Relaxed structures: P6/mmm ZrB2(0001) on P63/mmc Co(0001)

4 cells of ZrB2(0001) on 7 of Co(0001), with [2-1-10] along [5-4-10]; the film is strained by +3.1% and +3.1% in the plane and −1.4% along its normal. The learned potential PET-MAD placed the film on the substrate, for up to three pairs of terminations. DFT then relaxed up to 6 Å on each side of the interface, with the rest of the substrate held and the rest of the film rigid, and the same atoms of each slab alone.

The interface (32 B, 42 Co and 16 Zr atoms), relaxed in r2SCAN+rVV10:
90
Lattice="-1.2331 6.4075 0 -4.9325 -4.2717 0 0 0 38.4" pbc="T T F"
Co -4.933 -2.848 7.275
Co -3.699 -0.712 7.275
Co -1.233 -0.712 7.275
Co -4.933 1.424 7.275
Co -2.466 1.424 7.275
Co -3.699 3.56 7.275
Co -1.233 3.56 7.275
Co -4.933 -1.424 9.276
Co -2.466 -1.424 9.276
Co -3.699 0.712 9.276
Co -1.233 0.712 9.276
Co -4.933 2.848 9.276
Co -2.466 2.848 9.276
Co -1.233 4.984 9.276
Co -4.933 -2.848 11.278
Co -3.699 -0.712 11.278
Co -1.233 -0.712 11.278
Co -4.933 1.424 11.278
Co -2.466 1.424 11.278
Co -3.699 3.56 11.278
Co -1.233 3.56 11.278
Co -4.963 -1.399 13.231
Co -2.511 -1.395 13.243
Co -4.972 2.861 13.243
Co -3.73 0.723 13.258
Co -1.258 0.735 13.255
Co -2.493 2.878 13.261
Co -1.271 4.996 13.268
Co -3.809 3.638 15.235
Co -5.064 -2.737 15.296
Co -1.353 -0.653 15.273
Co -5.037 1.507 15.274
Co -2.604 1.5 15.254
Co -3.833 -0.651 15.361
Co -1.316 3.626 15.358
Co -1.397 0.793 17.165
Co -2.659 2.933 17.183
Co -5.085 2.982 17.178
Co -1.352 5.141 17.232
Co -2.609 -1.353 17.269
Co -3.818 0.811 17.276
Co -5.209 -1.31 17.808
B -4.004 2.365 18.945
B -1.539 -0.48 18.965
B -4.006 -2.576 19.075
B -3.457 -0.799 19.071
B -4.722 0.551 19.079
B -0.895 1.31 19.105
B -2.127 2.686 19.131
B -1.58 4.427 19.113
Zr -5.265 -1.199 20.798
Zr -2.814 0.951 20.763
Zr -5.88 2.013 20.765
Zr -3.417 4.165 20.767
B -4.044 -2.61 22.517
B -3.425 -0.827 22.519
B -1.579 -0.468 22.508
B -4.659 0.602 22.517
B -0.967 1.305 22.516
B -4.045 2.377 22.508
B -2.199 2.736 22.517
B -1.581 4.517 22.515
Zr -5.279 -1.182 24.252
Zr -2.813 0.954 24.252
Zr -5.895 2.022 24.252
Zr -3.429 4.158 24.252
B -4.046 -2.606 26.001
B -3.429 -0.826 26.001
B -1.579 -0.47 26.001
B -4.662 0.598 26.001
B -0.963 1.31 26.001
B -4.046 2.378 26.001
B -2.196 2.734 26.001
B -1.579 4.514 26.001
Zr -5.28 -1.183 27.728
Zr -2.814 0.953 27.728
Zr -5.896 2.021 27.728
Zr -3.43 4.157 27.728
B -4.049 -2.608 29.521
B -3.432 -0.829 29.521
B -1.583 -0.472 29.521
B -4.666 0.596 29.521
B -0.966 1.307 29.521
B -4.048 2.375 29.521
B -2.2 2.732 29.521
B -1.582 4.511 29.521
Zr -5.28 -1.181 31.207
Zr -2.814 0.954 31.207
Zr -5.897 2.022 31.207
Zr -3.43 4.158 31.207

The strained slab of P6/mmm ZrB2(0001) alone (32 B and 16 Zr atoms), relaxed in r2SCAN+rVV10:
48
Lattice="-1.2331 6.4075 0 -4.9325 -4.2717 0 0 0 25.6" pbc="T T F"
B -4.233 -2.505 6.723
B -3.613 -0.713 6.723
B -1.767 -0.369 6.723
B -4.85 0.699 6.723
B -1.147 1.422 6.723
B -4.23 2.49 6.723
B -2.384 2.835 6.723
B -1.764 4.626 6.723
Zr -5.465 -1.075 8.326
Zr -2.998 1.061 8.326
Zr -6.081 2.129 8.326
Zr -3.615 4.264 8.327
B -4.232 -2.499 10.114
B -3.615 -0.719 10.114
B -1.765 -0.363 10.114
B -4.848 0.705 10.114
B -1.149 1.417 10.114
B -4.232 2.485 10.114
B -2.382 2.84 10.114
B -1.765 4.62 10.114
Zr -5.465 -1.075 11.862
Zr -2.999 1.061 11.862
Zr -6.081 2.129 11.862
Zr -3.615 4.264 11.862
B -4.232 -2.499 13.611
B -3.615 -0.719 13.611
B -1.765 -0.363 13.611
B -4.848 0.705 13.611
B -1.149 1.417 13.611
B -4.232 2.484 13.611
B -2.382 2.84 13.611
B -1.765 4.62 13.611
Zr -5.466 -1.076 15.338
Zr -3 1.06 15.338
Zr -6.083 2.128 15.338
Zr -3.616 4.264 15.338
B -4.235 -2.501 17.131
B -3.618 -0.722 17.131
B -1.769 -0.366 17.131
B -4.852 0.702 17.131
B -1.152 1.414 17.131
B -4.234 2.482 17.131
B -2.385 2.838 17.131
B -1.768 4.617 17.131
Zr -5.466 -1.075 18.817
Zr -3 1.061 18.817
Zr -6.083 2.129 18.817
Zr -3.616 4.265 18.817

The interface (32 B, 42 Co and 16 Zr atoms), relaxed in r2SCAN+rVV10:
90
Lattice="-1.2331 6.4075 0 -4.9325 -4.2717 0 0 0 38.4" pbc="T T F"
Co -4.933 -2.848 7.059
Co -3.699 -0.712 7.059
Co -1.233 -0.712 7.059
Co -4.933 1.424 7.059
Co -2.466 1.424 7.059
Co -3.699 3.56 7.059
Co -1.233 3.56 7.059
Co -4.933 -1.424 9.06
Co -2.466 -1.424 9.06
Co -3.699 0.712 9.06
Co -1.233 0.712 9.06
Co -4.933 2.848 9.06
Co -2.466 2.848 9.06
Co -1.233 4.984 9.06
Co -4.933 -2.848 11.061
Co -3.699 -0.712 11.061
Co -1.233 -0.712 11.061
Co -4.933 1.424 11.061
Co -2.466 1.424 11.061
Co -3.699 3.56 11.061
Co -1.233 3.56 11.061
Co -4.935 -1.427 13.017
Co -2.459 -1.419 13.019
Co -3.703 0.707 13.015
Co -1.22 0.706 13.02
Co -4.93 2.842 13.022
Co -2.467 2.852 13.017
Co -1.237 4.98 13.04
Co -2.448 1.422 15.002
Co -4.907 -2.84 15.088
Co -3.708 -0.736 15.063
Co -1.235 -0.7 15.13
Co -4.927 1.416 15.077
Co -3.726 3.585 15.056
Co -1.222 3.554 15.087
Co -2.562 2.83 16.93
Co -3.597 0.664 16.953
Co -1.215 0.831 17.049
Co -2.444 -1.455 17.127
Co -4.932 -1.377 17.099
Co -4.967 2.742 17.081
Co -1.246 4.951 17.084
Zr -3.744 -2.41 19.411
Zr -1.257 -0.294 19.401
Zr -4.377 0.777 19.391
Zr -1.867 2.93 19.387
B -4.971 -0.995 21.088
B -3.119 -0.637 21.085
B -2.504 1.138 21.078
B -0.654 1.496 21.086
B -5.585 2.205 21.087
B -3.731 2.564 21.078
B -3.114 4.341 21.085
B -1.266 4.698 21.087
Zr -3.734 -2.422 22.844
Zr -1.268 -0.284 22.844
Zr -4.348 0.782 22.844
Zr -1.887 2.918 22.843
B -4.967 -0.997 24.58
B -3.118 -0.641 24.58
B -2.501 1.138 24.58
B -0.651 1.494 24.58
B -5.584 2.206 24.58
B -3.734 2.562 24.58
B -3.118 4.342 24.58
B -1.268 4.698 24.58
Zr -3.734 -2.421 26.329
Zr -1.268 -0.285 26.329
Zr -4.351 0.783 26.329
Zr -1.885 2.918 26.329
B -4.968 -0.998 28.061
B -3.118 -0.642 28.061
B -2.501 1.138 28.061
B -0.651 1.494 28.061
B -5.584 2.206 28.061
B -3.734 2.562 28.061
B -3.118 4.341 28.061
B -1.268 4.697 28.061
Zr -3.735 -2.424 29.835
Zr -1.269 -0.288 29.835
Zr -4.352 0.78 29.835
Zr -1.886 2.916 29.835
B -4.967 -0.998 31.409
B -3.116 -0.644 31.411
B -2.501 1.138 31.409
B -0.65 1.492 31.411
B -5.584 2.206 31.409
B -3.733 2.56 31.411
B -3.118 4.342 31.409
B -1.266 4.696 31.411

The strained slab of P6/mmm ZrB2(0001) alone (32 B and 16 Zr atoms), relaxed in r2SCAN+rVV10:
48
Lattice="-1.2331 6.4075 0 -4.9325 -4.2717 0 0 0 25.6" pbc="T T F"
Zr -3.728 -2.422 6.829
Zr -1.262 -0.287 6.829
Zr -4.345 0.781 6.829
Zr -1.878 2.917 6.829
B -4.962 -0.999 8.487
B -3.111 -0.642 8.487
B -2.495 1.137 8.487
B -0.645 1.493 8.487
B -5.578 2.204 8.487
B -3.728 2.561 8.487
B -3.112 4.34 8.487
B -1.262 4.697 8.487
Zr -3.728 -2.423 10.245
Zr -1.262 -0.287 10.245
Zr -4.345 0.781 10.245
Zr -1.878 2.917 10.245
B -4.961 -0.999 11.987
B -3.111 -0.643 11.987
B -2.495 1.137 11.987
B -0.645 1.493 11.987
B -5.578 2.205 11.987
B -3.728 2.561 11.987
B -3.112 4.341 11.987
B -1.262 4.697 11.987
Zr -3.728 -2.423 13.736
Zr -1.262 -0.287 13.736
Zr -4.345 0.781 13.736
Zr -1.878 2.917 13.736
B -4.962 -1 15.469
B -3.111 -0.644 15.468
B -2.495 1.136 15.469
B -0.645 1.492 15.468
B -5.578 2.204 15.469
B -3.728 2.56 15.468
B -3.112 4.34 15.469
B -1.262 4.696 15.468
Zr -3.729 -2.425 17.242
Zr -1.263 -0.289 17.242
Zr -4.346 0.779 17.242
Zr -1.879 2.914 17.242
B -4.961 -0.999 18.816
B -3.11 -0.646 18.818
B -2.495 1.136 18.816
B -0.644 1.49 18.818
B -5.578 2.204 18.816
B -3.727 2.558 18.818
B -3.111 4.34 18.816
B -1.26 4.694 18.818
